Relaxed crystal structures

Cd2SbAs2Cl (C2/c), relaxed in r2SCAN+rVV10:
{"group": "C2/c", "cell": {"a": 8.609, "b": 9.549, "c": 8.176, "beta": 101.84}, "sites": [["Cd", "8f", 0.2221, 0.1498, 0.2985], ["Sb", "4e", 0, 0.7749, 0.25], ["As", "8f", 0.1266, 0.0455, 0.9815], ["Cl", "4e", 0, 0.3443, 0.25]]}

RhSbAs (P21/c), relaxed in r2SCANh:
{"group": "P2_1/c", "cell": {"a": 6.358, "b": 6.328, "c": 6.405, "beta": 114.93}, "sites": [["Rh", "4e", 0.2154, 0.0079, 0.2064], ["Sb", "4e", 0.3443, 0.6284, 0.1342], ["As", "4e", 0.1524, 0.1365, 0.8251]]}

SbAs3Te6 (P21/m), relaxed in r2SCAN+rVV10:
{"group": "P2_1/m", "cell": {"a": 12.136, "b": 4.08, "c": 13.205, "beta": 106.78}, "sites": [["Sb", "2e", 0.1647, 0.25, 0.4679], ["As", "2e", 0.363, 0.25, 0.9466], ["As", "2e", 0.583, 0.25, 0.6301], ["As", "2e", 0.9167, 0.25, 0.1557], ["Te", "2e", -0.0016, 0.25, 0.6368], ["Te", "2e", 0.1361, 0.25, 0.9863], ["Te", "2e", 0.2552, 0.25, 0.2878], ["Te", "2e", 0.5699, 0.25, 0.8961], ["Te", "2e", 0.612, 0.25, 0.4407], ["Te", "2e", 0.7276, 0.25, 0.214]]}

SbAs3Te6 (Cm), relaxed in r2SCAN+rVV10:
{"group": "Cm", "cell": {"a": 14.698, "b": 4.087, "c": 10.185, "beta": 95.67}, "sites": [["Sb", "2a", 0.205, 0, 0.145], ["As", "2a", 0.8021, 0, 0.8615], ["As", "2a", 0.6219, 0, 0.4534], ["As", "2a", 0.383, 0, 0.5691], ["Te", "2a", 0.0336, 0, 0.3113], ["Te", "2a", 0.9652, 0, 0.7192], ["Te", "2a", 0.784, 0, 0.3583], ["Te", "2a", 0.2257, 0, 0.6737], ["Te", "2a", 0.3802, 0, 0.0319], ["Te", "2a", 0.6283, 0, 0.9558]]}

SbAsTeSe2 (R3m), relaxed in r2SCAN+rVV10:
{"group": "R3m", "cell": {"a": 3.994, "c": 29.117}, "sites": [["Sb", "3a", 0, 0, 0], ["As", "3a", 0, 0, 0.2115], ["Te", "3a", 0, 0, 0.8235], ["Se", "3a", 0, 0, 0.3875], ["Se", "3a", 0, 0, 0.6035]]}

SbAsSe3 (Pnma), relaxed in r2SCAN+rVV10:
{"group": "Pnma", "cell": {"a": 9.62, "b": 3.872, "c": 13.866}, "sites": [["Sb", "4c", 0.0293, 0.25, 0.1361], ["As", "4c", 0.1468, 0.25, 0.555], ["Se", "4c", 0.1656, 0.25, 0.9725], ["Se", "4c", 0.2991, 0.25, 0.7099], ["Se", "4c", 0.5023, 0.25, 0.1199]]}

SbAsSe3 (Pnma), relaxed in r2SCAN+rVV10:
{"group": "Pnma", "cell": {"a": 12.283, "b": 3.842, "c": 11.176}, "sites": [["As", "4c", 0.5565, 0.25, 0.1698], ["Sb", "4c", 0.6416, 0.75, 0.4699], ["Se", "4c", 0.6271, 0.75, 0.0468], ["Se", "4c", 0.7134, 0.25, 0.3023], ["Se", "4c", 0.5466, 0.25, 0.6373]]}
